Relaxed structures: Fm-3m KF(100) on P63/mmc WS2(0001)

3 cells of KF(100) on 5 of WS2(0001), with [001] along [1-100]; the film is strained by +4.0% and +0.1% in the plane and −0.5% along its normal. The learned potential PET-MAD placed the film on the substrate, for up to three pairs of terminations. DFT then relaxed up to 6 Å on each side of the interface, with the rest of the substrate held and the rest of the film rigid, and the same atoms of each slab alone.

The interface (21 F, 21 K, 40 S and 20 W atoms), relaxed in r2SCAN+rVV10:
102
Lattice="0 5.4861 0 -7.9185 -2.7431 0 0 0 53.76" pbc="T T F"
S -6.334 -1.83 6.626
S -7.917 0.913 6.626
S -4.75 0.913 6.626
S -1.582 0.913 6.626
S -3.166 3.656 6.626
W -4.752 -0.916 8.188
W -6.335 1.827 8.188
W -3.168 1.827 8.188
W -0.001 1.827 8.188
W -1.584 4.57 8.188
S -6.335 -1.829 9.75
S -4.751 0.914 9.75
S -1.584 0.914 9.75
S -3.167 3.657 9.75
S 0 3.657 9.75
S -4.751 -0.914 12.803
S -6.335 1.829 12.803
S -3.167 1.829 12.803
S 0 1.829 12.803
S -1.584 4.572 12.803
W -6.335 -1.829 14.365
W -4.751 0.914 14.365
W -1.584 0.914 14.365
W -3.167 3.657 14.365
W 0 3.657 14.365
S -4.751 -0.914 15.927
S -6.335 1.829 15.927
S -3.167 1.829 15.927
S 0 1.829 15.927
S -1.584 4.572 15.927
S -6.335 -1.829 19.013
S -4.751 0.914 19.013
S -1.584 0.914 19.013
S -3.167 3.657 19.013
S 0 3.657 19.013
W -4.751 -0.914 20.574
W -6.335 1.829 20.574
W -3.167 1.829 20.574
W 0 1.829 20.574
W -1.584 4.572 20.574
S -6.335 -1.829 22.136
S -4.751 0.914 22.136
S -1.584 0.914 22.136
S -3.167 3.657 22.136
S 0 3.657 22.136
S -7.917 -0.931 25.224
S -4.749 -0.932 25.225
S -6.332 1.813 25.225
S -3.167 1.813 25.224
S -1.583 4.554 25.224
W -6.334 -1.845 26.788
W -7.917 0.898 26.787
W -4.749 0.898 26.788
W -1.583 0.897 26.787
W -3.164 3.641 26.788
S -4.749 -0.935 28.348
S -0.002 1.815 28.349
S -6.335 1.811 28.352
S -3.165 1.81 28.352
S -1.578 4.557 28.35
K -7.469 -2.348 31.388
F -7.468 0.411 31.401
K -4.83 0.426 31.387
F -2.191 0.409 31.4
F -4.83 3.143 31.397
K -2.19 3.144 31.389
F -7.465 -2.346 33.991
K -7.465 0.396 33.994
F -4.826 0.4 33.991
K -2.187 0.399 33.994
K -4.826 3.146 33.992
F -2.187 3.141 33.991
K -7.465 -2.349 36.617
F -7.465 0.394 36.617
K -4.825 0.394 36.617
F -2.186 0.394 36.617
F -4.825 3.137 36.617
K -2.186 3.137 36.617
F -7.465 -2.349 39.243
K -7.465 0.394 39.243
F -4.825 0.394 39.243
K -2.186 0.394 39.243
K -4.825 3.137 39.243
F -2.186 3.137 39.243
K -7.465 -2.349 41.869
F -7.465 0.394 41.869
K -4.825 0.394 41.869
F -2.186 0.394 41.869
F -4.825 3.137 41.869
K -2.186 3.137 41.869
F -7.464 -2.348 44.51
K -7.456 0.402 44.499
F -4.824 0.395 44.51
K -2.177 0.402 44.499
K -4.816 3.145 44.499
F -2.185 3.138 44.51
K -7.466 -2.349 47.127
F -7.467 0.391 47.106
K -4.826 0.394 47.127
F -2.188 0.391 47.106
F -4.827 3.134 47.106
K -2.187 3.137 47.127

The strained slab of Fm-3m KF(100) alone (21 F and 21 K atoms), relaxed in r2SCAN+rVV10:
42
Lattice="0 5.4861 0 -7.9185 -2.7431 0 0 0 28.8" pbc="T T F"
K -7.463 -2.356 6.512
F -7.462 0.383 6.541
K -4.819 0.385 6.518
F -2.187 0.384 6.535
F -4.824 3.126 6.535
K -2.182 3.135 6.519
F -7.463 -2.356 9.136
F -4.821 0.386 9.141
K -2.177 0.393 9.149
F -2.184 3.131 9.138
K -7.463 0.388 9.152
K -4.822 3.123 9.15
K -7.461 -2.363 11.779
F -7.461 0.38 11.779
K -4.821 0.38 11.779
F -2.182 0.38 11.779
F -4.821 3.123 11.779
K -2.182 3.123 11.779
F -7.461 -2.363 14.405
K -7.461 0.38 14.405
F -4.821 0.38 14.405
K -2.182 0.38 14.405
K -4.821 3.123 14.405
F -2.182 3.123 14.405
K -7.461 -2.363 17.031
F -7.461 0.38 17.031
K -4.821 0.38 17.031
F -2.182 0.38 17.031
F -4.821 3.123 17.031
K -2.182 3.123 17.031
F -7.46 -2.362 19.672
K -7.452 0.388 19.66
F -4.82 0.381 19.672
K -2.173 0.388 19.66
K -4.812 3.131 19.66
F -2.181 3.124 19.672
K -7.461 -2.363 22.289
F -7.463 0.377 22.268
K -4.822 0.38 22.289
F -2.184 0.377 22.268
F -4.823 3.12 22.268
K -2.182 3.123 22.289
